Relaxed structures: AuSn4 with Ni on 1 of 4 Au sites and Al on 5 of 16 Sn sites

The cell and atoms relaxed within their starting symmetry. The learned potential PET-MAD chose the sites of any additives.

The crystal (Al5Au3NiSn11), relaxed in r2SCAN:
20
Lattice="6.6193 -0.0287 -0.0662 3.0949 8.3745 0.0252 3.0486 -1.081 8.1916" pbc="T T T"
Au 6.562 -0.014 -0.012
Au 8.155 4.191 -0.048
Al 1.975 1.673 0.219
Al 7.651 6.64 0.452
Sn 5.052 6.983 1.486
Sn 3.887 4.222 1.704
Sn 5.617 -0.253 2.652
Sn 3.115 1.398 2.788
Sn 7.566 4.719 2.78
Ni 9.723 3.771 4.149
Au 11.192 7.716 4.142
Al 5.171 5.159 4.311
Al 9.199 6.097 4.671
Sn 7.816 2.065 5.079
Sn 4.855 2.296 5.474
Sn 3.91 -0.641 5.588
Al 9.305 4.108 6.571
Sn 6.562 4.821 6.834
Sn 7.014 -0.669 6.858
Sn 8.763 1.611 8.14
